Relaxed surfaces of ZnHg3Te4 (P-43m)

Miller indices refer to the conventional cell with roughly a = 6.4 Å. A slab's termination, or an adsorbate's site, needn't be the most stable one. Unless it was free, the lattice is the bulk crystal's, which may come from another functional.

A (110) slab (9 Hg, 12 Te and 3 Zn atoms), relaxed in r2SCAN+rVV10 with the first 8 atoms held:
24
Lattice="6.4118 0 0 0 9.0676 0 0 0 25.6964" pbc="T T F"
Te 1.531 4.534 11.664
Hg 3.206 2.267 11.766
Hg 3.206 6.801 11.766
Te 1.531 0 11.868
Zn 0 0 14.033
Te 4.881 2.165 14.033
Hg 0 4.534 14.033
Te 4.881 6.903 14.033
Te 1.551 0 6.935
Te 1.31 4.534 7.153
Hg 2.789 2.304 7.84
Hg 2.789 6.763 7.84
Hg 0.179 0 9.357
Zn 0.042 4.534 9.446
Te 4.952 2.342 9.547
Te 4.952 6.725 9.547
Te 1.6 0 16.145
Te 1.62 4.534 16.334
Hg 3.329 2.245 16.426
Hg 3.329 6.823 16.426
Zn 6.019 4.534 17.947
Hg 5.961 0 18.025
Te 4.801 2.401 18.804
Te 4.801 6.667 18.804

A (100) slab (6 Hg, 8 Te and 2 Zn atoms), relaxed in r2SCAN+rVV10:
16
Lattice="6.4118 0 0 0 6.4118 0 0 0 27.0835" pbc="T T F"
Hg 3.206 0 8.526
Te 5.167 1.749 8.718
Te 1.244 4.663 8.718
Zn 0 0 10.347
Hg 3.206 3.206 10.276
Te 1.629 1.451 11.877
Te 4.783 4.961 11.877
Hg 0 3.206 13.29
Hg 3.206 0 13.794
Te 4.961 1.629 15.207
Te 1.451 4.783 15.207
Zn 0 0 16.736
Hg 3.206 3.206 16.807
Te 1.749 1.244 18.366
Te 4.663 5.167 18.366
Hg 0 3.206 18.558

A (210) slab (12 Hg, 16 Te and 4 Zn atoms), relaxed in r2SCAN+rVV10 with the first 14 atoms held:
32
Lattice="6.4118 0 0 0 14.3371 0 0 0 27.1634" pbc="T T F"
Hg 3.206 4.301 11.431
Zn 0 11.47 11.431
Te 4.881 13.524 12.116
Te 1.531 6.419 12.245
Hg 0 1.434 12.865
Hg 3.206 8.602 12.865
Te 1.531 10.785 13.485
Te 4.881 3.681 13.614
Zn 0 5.735 14.299
Hg 3.206 12.903 14.299
Te 4.881 7.789 14.983
Te 1.531 0.685 15.112
Hg 3.206 2.867 15.732
Hg 0 10.036 15.732
Te 4.581 1.069 7.791
Hg 6.323 13.526 8.413
Te 4.638 5.082 9.096
Zn 5.842 2.836 9.263
Te 1.669 11.794 9.343
Hg 3.119 14.135 9.971
Hg 5.847 7.123 10.528
Te 1.528 2.138 10.618
Te 4.686 9.603 10.627
Te 1.304 4.882 16.45
Te 4.885 12.339 16.485
Hg 2.668 7.254 16.581
Zn 6.347 0.16 17.182
Te 5.101 2.396 17.868
Hg 2.669 11.569 17.943
Te 1.371 9.186 18.079
Hg 3.162 0.871 18.786
Te 1.19 13.549 19.351

A (211) slab (12 Hg, 16 Te and 4 Zn atoms), relaxed in r2SCAN+rVV10 with the first 12 atoms held:
32
Lattice="9.0676 0 0 0 11.1055 0 0 0 24.7892" pbc="T T F"
Te 0 2.818 10.939
Hg 0 0 11.056
Zn 4.534 0 11.056
Te 4.534 2.652 11.056
Hg 2.267 3.702 12.365
Hg 6.801 3.702 12.365
Te 2.165 6.52 12.424
Te 6.903 6.52 12.424
Te 4.534 10.222 13.556
Zn 0 7.404 13.674
Hg 4.534 7.404 13.674
Te 0 10.055 13.674
Te 7.062 3.197 6.956
Hg 6.905 0.893 8.205
Te 0.21 6.583 8.198
Te 4.511 6.738 8.199
Hg 5.026 4.166 8.805
Zn 8.689 4.185 8.762
Hg 6.922 6.987 9.616
Te 2.384 10.45 9.649
Hg 2.328 7.659 9.816
Te 6.691 10.026 9.933
Hg 6.76 0.367 14.43
Te 2.576 2.554 14.957
Te 7.051 2.967 15.129
Hg 2.033 10.603 15.443
Zn 4.673 3.997 15.483
Hg 0.837 4.446 15.672
Te 4.85 6.382 16.315
Te 8.918 6.822 16.274
Hg 2.445 7.676 16.914
Te 2.976 10.187 17.88
